Relaxed point defects in PrPt (Pnma)

Each is one defect in a periodic cell, named by the atoms that it adds and removes. Nearby atoms may have rearranged, and its site needn't be the most stable one. Unless it was free, the lattice is the bulk crystal's, which may come from another functional.

One interstitial H atom (HPr8Pt8), relaxed in r2SCAN with the lattice free:
17
Lattice="-0.0137 -4.6053 -5.7675 0.0086 -4.612 5.7728 -7.4617 4.604 -0.0169" pbc="T T T"
Pt -0.302 -5.695 -3.697
Pr -2.374 -3.451 -3.703
Pr -5.082 -1.173 -2.085
Pt -7.117 1.1 -2.063
Pt -3.399 -3.464 -0.897
Pr -1.354 -1.144 -0.874
Pt -3.402 1.15 -0.885
Pr -1.358 -5.743 -0.782
Pr -6.093 -3.438 0.788
Pr -6.049 1.117 0.777
Pt -4.072 -5.765 0.876
Pt -4.028 -1.174 0.864
H -0.65 -2.346 1.003
Pt -0.324 -5.762 2.004
Pr -2.402 -3.488 2.087
Pr -5.084 -1.159 3.679
Pt -7.111 1.148 3.773
